Relaxed crystal structures

Li3NbS4 (P-43m), relaxed in r2SCAN:
{"group": "P-43m", "cell": {"a": 6.075}, "sites": [["Nb", "1a", 0, 0, 0], ["Li", "3d", 0.5, 0, 0], ["S", "4e", 0.2159, 0.2159, 0.2159]]}

Li2CuNbS4 (P-42m), relaxed in r2SCAN:
{"group": "P-42m", "cell": {"a": 6.061, "c": 5.491}, "sites": [["Nb", "1a", 0, 0, 0], ["Cu", "1c", 0, 0, 0.5], ["Li", "2e", 0.5, 0, 0], ["S", "4n", 0.2169, 0.2169, 0.2424]]}

Li5MgNbP4 (Pmmn), relaxed in r2SCAN:
{"group": "Pmmn", "origin": 1, "cell": {"a": 8.213, "b": 8.157, "c": 6.089}, "sites": [["Nb", "2a", 0, 0, 0.2412], ["Mg", "2b", 0, 0.5, 0.1985], ["Li", "2b", 0, 0.5, 0.6953], ["Li", "8g", 0.2805, 0.2703, 0.2515], ["P", "4e", 0, 0.2474, 0.4518], ["P", "4f", 0.2475, 0, 0.0387]]}

KLi2NbS4 (I-42m), relaxed in r2SCAN:
{"group": "I-42m", "cell": {"a": 6.692, "c": 8.513}, "sites": [["K", "2a", 0, 0, 0], ["Nb", "2b", 0, 0, 0.5], ["Li", "4d", 0, 0.5, 0.25], ["S", "8i", 0.1965, 0.1965, 0.3445]]}

CsLi2NbS4 (Ama2), relaxed in r2SCAN:
{"group": "Ama2", "cell": {"a": 7.883, "b": 19.575, "c": 5.98}, "sites": [["Cs", "4b", 0.25, 0.8196, 0.24], ["Nb", "4b", 0.25, 0.1157, -0.0157], ["Li", "4b", 0.25, 0.1024, 0.485], ["Li", "4a", 0, 0, 0.938], ["S", "4b", 0.25, 0.2026, 0.2319], ["S", "4b", 0.25, 0.0157, 0.1839], ["S", "8c", 0.0172, 0.1139, 0.7593]]}

Li5MgNbN4 (Pmmn), relaxed in r2SCAN:
{"group": "Pmmn", "origin": 1, "cell": {"a": 6.816, "b": 6.758, "c": 4.961}, "sites": [["Nb", "2a", 0, 0, 0.2432], ["Mg", "2b", 0, 0.5, 0.1862], ["Li", "2b", 0, 0.5, 0.6788], ["Li", "8g", 0.2962, 0.2791, 0.2525], ["N", "4e", 0, 0.2511, 0.4432], ["N", "4f", 0.2483, 0, 0.0426]]}

LiNbN2 (Pnma), relaxed in r2SCAN:
{"group": "Pnma", "cell": {"a": 6.1, "b": 4.209, "c": 7.354}, "sites": [["Li", "4c", 0.076, 0.25, 0.1063], ["Nb", "4c", 0.0811, 0.25, 0.6346], ["N", "4c", 0.4084, 0.25, 0.6471], ["N", "4c", 0.422, 0.25, 0.1022]]}

LiNbN2 (I-42d), relaxed in r2SCAN:
{"group": "I-42d", "cell": {"a": 4.79, "c": 9.139}, "sites": [["Li", "4a", 0, 0, 0], ["Nb", "4b", 0, 0, 0.5], ["N", "8d", 0.2878, 0.25, 0.125]]}

Li2NbPN4 (Pc), relaxed in r2SCAN:
{"group": "Pn", "cell": {"a": 5.058, "b": 5.422, "c": 6.569, "beta": 89.89}, "sites": [["Nb", "2a", 0, 0.8256, 0.125], ["P", "2a", 0.5031, 0.6758, 0.8734], ["Li", "2a", 0.9952, 0.8147, 0.6221], ["Li", "2a", 0.4931, 0.6543, 0.3749], ["N", "2a", 0.3779, 0.8015, 0.0819], ["N", "2a", 0.8272, 0.6959, 0.8894], ["N", "2a", 0.4053, 0.8305, 0.6723], ["N", "2a", 0.9161, 0.6147, 0.3568]]}

Li5ZnNbN4 (Pmmn), relaxed in r2SCAN:
{"group": "Pmmn", "origin": 1, "cell": {"a": 6.77, "b": 6.726, "c": 4.922}, "sites": [["Nb", "2a", 0, 0, 0.2389], ["Zn", "2b", 0, 0.5, 0.1844], ["Li", "2b", 0, 0.5, 0.6792], ["Li", "8g", 0.2924, 0.2821, 0.2535], ["N", "4e", 0, 0.2503, 0.4441], ["N", "4f", 0.2503, 0, 0.0411]]}
